Relaxed surfaces of Sc2O2Se (P-3m1)

Miller indices refer to the conventional cell with roughly a = 3.6 Å, c = 6.5 Å. A slab's termination, or an adsorbate's site, needn't be the most stable one. Unless it was free, the lattice is the bulk crystal's, which may come from another functional.

A (01-11) slab (12 O, 12 Sc and 6 Se atoms), relaxed in r2SCAN:
30
Lattice="3.5797 0 0 -1.7898 7.1568 0 0 0 30.5043" pbc="T T F"
O 1.79 4.002 7.622
Se 0 0.046 7.975
Sc 0 4.874 8.188
Sc 1.79 2.15 8.515
O 0 3.018 9.215
O 0 5.44 10.212
Sc 1.79 6.344 10.893
Se 1.79 1.312 11.084
Sc 0 3.527 11.207
O 1.79 4.43 11.869
O 1.79 6.768 13.026
Sc 1.79 0.505 13.745
Se 0 2.687 13.861
Sc 1.79 4.866 13.953
O 0 5.759 14.672
O 1.79 0.955 15.833
Sc 0 1.849 16.551
Se 1.79 4.027 16.643
Sc 0 6.209 16.76
O 1.79 7.103 17.479
O 0 2.284 18.635
Sc 1.79 3.187 19.297
Se 0 5.403 19.421
Sc 0 0.37 19.611
O 1.79 1.275 20.292
O 1.79 3.696 21.289
Sc 0 4.565 21.989
Sc 1.79 1.841 22.316
Se 1.79 6.668 22.53
O 0 2.713 22.883

A (01-12) slab (24 O, 24 Sc and 12 Se atoms), relaxed in r2SCAN:
60
Lattice="7.1594 0 0 0 8.9472 0 0 0 28.3103" pbc="T T F"
Se 0 8.463 7.306
O 0 5.381 7.841
O 3.58 5.837 7.853
Sc 1.667 6.559 8.13
Sc 5.492 6.559 8.13
Sc 3.58 4.283 9.306
Se 1.84 2.098 9.428
Se 5.319 2.098 9.428
Sc 0 4.104 9.358
O 1.774 5.245 9.714
O 5.385 5.245 9.714
O 1.889 7.887 9.806
O 5.271 7.887 9.806
Sc 0 0.014 10.001
Sc 3.58 0.053 10.3
Sc 1.794 6.428 11.394
Sc 5.366 6.428 11.394
O 0 7.476 11.641
O 3.58 7.491 11.788
O 0 1.124 11.998
Se 0 4.271 12.035
Se 3.58 4.267 11.983
O 3.58 1.136 12.068
Sc 1.766 2.194 12.453
Sc 5.394 2.194 12.453
Sc 0 8.579 13.486
Sc 3.58 8.576 13.582
O 1.777 0.689 13.928
O 5.382 0.689 13.928
Se 1.774 6.445 14.155
Se 5.386 6.445 14.155
O 1.777 3.254 14.382
O 5.382 3.254 14.382
Sc 3.58 4.314 14.728
Sc 0 4.311 14.824
Sc 1.766 1.749 15.857
Sc 5.394 1.749 15.857
O 3.58 2.806 16.242
O 0 2.818 16.313
Se 0 8.619 16.275
Se 3.58 8.623 16.328
O 3.58 5.399 16.522
O 0 5.414 16.669
Sc 1.794 6.462 16.917
Sc 5.366 6.462 16.917
Sc 3.58 3.89 18.01
Sc 0 3.929 18.309
O 1.889 5.003 18.504
O 5.271 5.003 18.504
O 1.774 7.644 18.597
O 5.385 7.644 18.597
Se 1.84 1.845 18.882
Se 5.319 1.845 18.882
Sc 3.58 8.607 19.005
Sc 0 8.786 18.952
Sc 1.667 6.331 20.18
Sc 5.492 6.331 20.18
O 3.58 7.053 20.457
O 0 7.509 20.469
Se 0 4.427 21.005
